Relaxed surfaces of ZnCu2SiS4 (I-42m)

Miller indices refer to the conventional cell with roughly a = 5.3 Å, c = 10.2 Å. A slab's termination, or an adsorbate's site, needn't be the most stable one. Unless it was free, the lattice is the bulk crystal's, which may come from another functional.

A (001) slab (6 Cu, 12 S, 3 Si and 3 Zn atoms), relaxed in r2SCAN:
24
Lattice="5.2261 0 0 0 5.2261 0 0 0 29.8636" pbc="T T F"
Cu 0 2.613 8.055
S 1.356 1.036 8.354
S 3.87 4.19 8.354
Zn 2.613 2.613 9.646
Si 0 0 9.683
S 4.018 1.234 10.979
S 1.209 3.992 10.979
Cu 2.613 0 12.292
Cu 0 2.613 12.326
S 1.398 1.39 13.645
S 3.829 3.836 13.645
Zn 0 0 14.932
Si 2.613 2.613 14.932
S 3.829 1.39 16.219
S 1.398 3.836 16.219
Cu 0 2.613 17.538
Cu 2.613 0 17.571
S 1.209 1.234 18.884
S 4.018 3.992 18.884
Si 0 0 20.18
Zn 2.613 2.613 20.218
S 3.87 1.036 21.51
S 1.356 4.19 21.51
Cu 0 2.613 21.809

A (001) slab (6 Cu, 12 S, 3 Si and 3 Zn atoms), relaxed in r2SCAN with the first 8 atoms held:
24
Lattice="5.2261 0 0 0 5.2261 0 0 0 28.5301" pbc="T T F"
S 1.394 1.394 12.311
S 3.832 3.832 12.311
Zn 0 0 13.598
Si 2.613 2.613 13.598
S 3.832 1.394 14.885
S 1.394 3.832 14.885
Cu 2.613 0 16.219
Cu 0 2.613 16.219
S 1.197 1.197 7.044
S 4.029 4.029 7.044
Zn 2.613 2.613 8.198
Si 0 0 8.269
S 3.999 1.227 9.636
S 1.227 3.999 9.636
Cu 2.613 0 10.895
Cu 0 2.613 10.895
S 1.241 1.241 17.577
S 3.985 3.985 17.577
Si 0 0 18.8
Zn 2.613 2.613 18.882
S 4.011 1.215 20.207
S 1.215 4.011 20.207
Cu 2.613 0 21.255
Cu 0 2.613 21.255

A (102) slab (12 Cu, 24 S, 6 Si and 6 Zn atoms), relaxed in r2SCAN:
48
Lattice="5.2261 0 0 0 14.803 0 0 0 23.5482" pbc="T T F"
S 3.952 7.505 6.757
S 3.699 14.793 6.83
S 3.908 11.3 7.144
S 4.034 3.716 7.185
Cu 2.867 1.869 7.649
Zn 2.932 5.743 7.584
Cu 3.068 9.291 7.634
Si 3.072 13.094 7.832
Cu 4.956 7.417 8.766
Cu 4.879 14.769 8.78
S 1.264 13.052 8.916
S 1.088 1.877 8.96
Si 5.173 3.723 8.963
S 1.121 5.525 9.043
Zn 0.009 10.971 9.042
S 1.379 9.141 9.122
Zn 2.547 1.902 10.825
S 3.959 3.772 10.763
Cu 2.549 5.584 10.831
S 3.825 7.494 10.807
Cu 2.581 12.959 10.764
Si 2.588 9.239 10.891
S 3.8 11.031 10.935
S 3.95 14.795 10.895
S 1.187 13.061 12.614
Si 5.201 0.051 12.658
S 1.212 1.795 12.741
Cu 5.162 3.705 12.717
Zn 5.16 7.387 12.723
S 1.337 9.297 12.653
S 1.346 5.517 12.785
Cu 5.194 11.133 12.784
S 3.992 0.148 14.426
S 3.734 3.765 14.505
Zn 2.622 13.121 14.506
Si 2.56 5.566 14.585
S 3.701 7.412 14.588
S 3.877 11.04 14.632
Cu 2.343 1.872 14.782
Cu 2.266 9.323 14.769
Si 0.459 10.998 15.716
Cu 0.253 7.42 15.899
Cu 0.455 14.801 15.914
Zn 0.319 3.546 15.964
S 1.421 5.573 16.363
S 1.295 12.792 16.404
S 1.086 9.299 16.719
S 1.339 1.784 16.791

A (103) slab (8 Cu, 16 S, 4 Si and 4 Zn atoms), relaxed in r2SCAN with the first 12 atoms held:
32
Lattice="5.2261 0 0 -2.6131 9.4299 0 0 0 25.425" pbc="T T F"
S 1.219 4.642 10.759
Cu 0 6.542 11.093
S 1.394 8.297 11.524
Zn 2.613 0.741 11.819
S 4.007 2.615 12.115
Cu 2.613 4.37 12.546
S -1.394 6.269 12.879
Si 2.613 7.998 13.272
S 1.219 0.297 13.664
Cu 0 2.197 13.998
S 1.394 3.952 14.429
Zn 0 5.826 14.724
S 1.292 5.637 7.153
S 1.156 9.131 7.55
Si 0.488 7.255 8.093
S 4.112 3.223 8.551
Cu 2.893 1.357 8.707
Zn 2.679 4.99 8.885
S -1.265 7.038 9.25
Cu 2.35 8.733 9.448
S 1.132 1.135 10.003
Si -0.022 2.937 10.344
S 1.315 7.754 14.977
Cu -0.276 9.423 15.67
S 3.807 1.884 15.769
Si 2.651 3.657 16.172
S -1.501 5.514 16.532
Cu 2.906 7.681 16.484
Zn 0.389 1.43 17.173
Cu 0.084 4.601 17.586
S -1.167 9.014 17.712
S 1.653 3.259 18.027

A (101) slab (12 Cu, 24 S, 6 Si and 6 Zn atoms), relaxed in r2SCAN with the first 18 atoms held:
48
Lattice="6.413 0 0 -2.154 9.5452 0 0 0 28.1712" pbc="T T F"
Zn 4.284 0.95 11.747
Zn 0 5.723 11.747
S 2.096 0.4 12.42
S 4.225 5.173 12.42
Cu 1.077 2.381 12.916
Cu 3.206 7.153 12.916
S 5.335 2.007 13.569
S 1.052 6.78 13.569
Si 4.284 3.812 14.086
Si 0 8.584 14.086
S 2.238 3.389 14.602
S 4.367 8.162 14.602
Cu 5.361 0.47 15.255
Cu 1.077 5.242 15.255
S 5.335 4.677 15.751
S 1.052 9.45 15.751
Zn 2.154 1.9 16.424
Zn 4.284 6.673 16.424
S -0.062 4.13 7.632
S 1.964 8.707 7.589
Zn 5.945 0.101 8.293
Cu 3.509 1.037 8.612
Cu -1.135 5.748 8.709
S 3.078 5.738 8.702
S 1.264 1.245 8.901
Si 0.078 3.07 9.352
Si 2.096 7.437 9.382
S 0.026 7.205 9.941
S 4.46 2.46 9.98
Cu 3.253 4.369 10.49
Cu -1.106 9.119 10.506
S 3.157 8.479 11.007
S 1.106 3.778 11.111
S -0.027 1.407 17.081
S 2.093 6.114 17.151
Cu 1.104 8.124 17.647
Cu 5.424 3.421 17.686
S 3.225 2.952 18.199
S -1.101 7.773 18.214
Si 0.108 0.138 18.821
Si 2.044 4.667 18.783
S 2.243 9.308 19.274
S 0.108 4.281 19.464
Cu 5.057 5.966 19.463
Cu 2.751 1.293 19.558
Zn 2.801 7.361 20.025
S 0.931 0.718 20.602
S 3.166 5.304 20.552
